Relaxed structures: P6/mmm VB2(10-12) on Pm-3m TiRe(100)

1 cell of VB2(10-12) on 2 of TiRe(100), with [1-210] along [010]; the film is strained by +3.7% and +3.5% in the plane and −0.9% along its normal. The learned potential PET-MAD placed the film on the substrate, for up to three pairs of terminations. DFT then relaxed up to 6 Å on each side of the interface, with the rest of the substrate held and the rest of the film rigid, and the same atoms of each slab alone.

The interface (16 B, 8 Re, 8 Ti and 8 V atoms), relaxed in r2SCAN+rVV10:
40
Lattice="3.0969 0 0 0 6.1938 0 0 0 35.84" pbc="T T F"
Ti 0.002 0.001 7.108
Ti 0.002 3.098 7.108
Re 1.549 1.548 8.471
Re 1.549 4.645 8.471
Ti 0.002 0.004 10.112
Ti 0.002 3.101 10.112
Re 1.549 1.549 11.639
Re 1.549 4.646 11.639
Ti 0 3.1 13.186
Ti 0 6.188 13.186
Re 1.549 1.546 14.743
Re 1.549 4.655 14.76
Ti 0.002 3.104 16.229
Ti 0.002 0.007 16.274
Re 1.55 1.685 17.788
Re 1.55 4.598 17.92
V 0.002 0.383 19.227
B 0.002 4.254 19.511
B 1.551 5.07 20.055
V 1.551 2.783 20.433
B 1.551 0.455 20.867
B 0.002 1.23 21.265
V 0.002 5.055 21.722
B 0.002 2.754 22.115
B 1.551 3.505 22.553
V 1.551 1.176 22.997
B 1.551 5.046 23.421
B 0.002 5.805 23.855
V 0.003 3.505 24.269
B 0.002 1.158 24.697
B 1.551 1.921 25.117
V 1.551 5.804 25.55
B 1.55 3.475 25.959
B 0.002 4.26 26.398
V 0.003 1.885 26.793
B 0.001 5.775 27.403
B 1.55 0.333 27.838
V 1.549 4.111 28.009
B 1.55 1.952 28.542
B 0.003 2.775 28.761

The slab of Pm-3m TiRe(100) alone (8 Re and 8 Ti atoms), relaxed in r2SCAN+rVV10:
16
Lattice="3.0969 0 0 0 6.1938 0 0 0 24" pbc="T T F"
Ti 0.002 0.001 6.66
Ti 0.002 3.098 6.66
Re 1.549 1.548 8.023
Re 1.549 4.645 8.023
Ti 0.002 0.004 9.665
Ti 0.002 3.101 9.665
Re 1.549 1.549 11.191
Re 1.549 4.646 11.191
Ti 0 3.096 12.717
Ti 0.001 6.193 12.76
Re 1.549 1.513 14.317
Re 1.549 4.68 14.318
Ti 0.001 3.096 15.664
Ti 0.002 0 15.974
Re 1.55 1.896 17.332
Re 1.55 4.298 17.332

The strained slab of P6/mmm VB2(10-12) alone (16 B and 8 V atoms), relaxed in r2SCAN+rVV10:
24
Lattice="3.0969 0 0 0 6.1938 0 0 0 23.04" pbc="T T F"
V 0.004 0.232 6.812
B 0.004 4.24 7.102
B 1.553 4.93 7.226
V 1.553 2.764 7.98
B 1.553 0.411 8.279
B 0.004 1.191 8.733
V 0.004 5.061 9.247
B 0.004 2.731 9.605
B 1.553 3.503 10.034
V 1.553 1.161 10.467
B 1.553 5.036 10.904
B 0.004 5.796 11.329
V 0.005 3.483 11.754
B 0.004 1.135 12.182
B 1.553 1.899 12.602
V 1.553 5.781 13.035
B 1.552 3.453 13.444
B 0.004 4.238 13.883
V 0.005 1.863 14.278
B 0.003 5.753 14.888
B 1.552 0.31 15.323
V 1.551 4.089 15.494
B 1.552 1.93 16.027
B 0.005 2.753 16.246

The interface (16 B, 8 Re, 8 Ti and 8 V atoms), relaxed in r2SCAN+rVV10:
40
Lattice="3.0969 0 0 0 6.1938 0 0 0 34.56" pbc="T T F"
Ti 0.002 0.001 6.647
Ti 0.002 3.098 6.647
Re 1.549 1.548 8.01
Re 1.549 4.645 8.01
Ti 0.002 0.004 9.651
Ti 0.002 3.101 9.651
Re 1.549 1.549 11.178
Re 1.549 4.646 11.178
Ti 0 3.104 12.703
Ti 0.001 6.18 12.707
Re 1.55 1.411 14.222
Re 1.55 4.695 14.391
Ti 0.003 2.801 15.649
Ti 0.005 0.213 16.421
Re 1.553 4.452 16.861
Re 1.554 2.162 18.071
B 1.554 6.107 18.29
B 0.006 0.665 18.802
V 0.006 4.598 19.238
B 0.006 2.235 19.688
B 1.554 3.034 20.103
V 1.554 0.676 20.542
B 1.554 4.577 20.912
B 0.006 5.331 21.357
V 0.006 3.002 21.791
B 0.006 0.665 22.232
B 1.554 1.433 22.656
V 1.554 5.307 23.074
B 1.554 2.991 23.5
B 0.006 3.735 23.928
V 0.006 1.412 24.367
B 0.005 5.266 24.794
B 1.554 6.03 25.22
V 1.555 3.723 25.585
B 1.552 1.363 26.117
B 0.004 2.13 26.555
V 0.005 5.966 26.859
B 0.004 3.771 27.573
B 1.554 4.477 27.729
V 1.553 2.283 28.029

The strained slab of P6/mmm VB2(10-12) alone (16 B and 8 V atoms), relaxed in r2SCAN+rVV10:
24
Lattice="3.0969 0 0 0 6.1938 0 0 0 23.04" pbc="T T F"
B 1.558 5.96 6.816
B 0.01 0.546 7.051
V 0.01 4.599 7.54
B 0.01 2.178 7.768
B 1.558 2.946 8.173
V 1.558 0.665 8.77
B 1.558 4.481 9.144
B 0.01 5.27 9.585
V 0.01 2.93 10.014
B 0.01 0.621 10.448
B 1.558 1.396 10.868
V 1.558 5.265 11.288
B 1.558 2.947 11.713
B 0.01 3.691 12.141
V 0.01 1.367 12.58
B 0.009 5.221 13.007
B 1.558 5.986 13.433
V 1.559 3.678 13.798
B 1.556 1.318 14.33
B 0.008 2.085 14.768
V 0.009 5.922 15.072
B 0.008 3.727 15.785
B 1.557 4.432 15.942
V 1.557 2.239 16.242
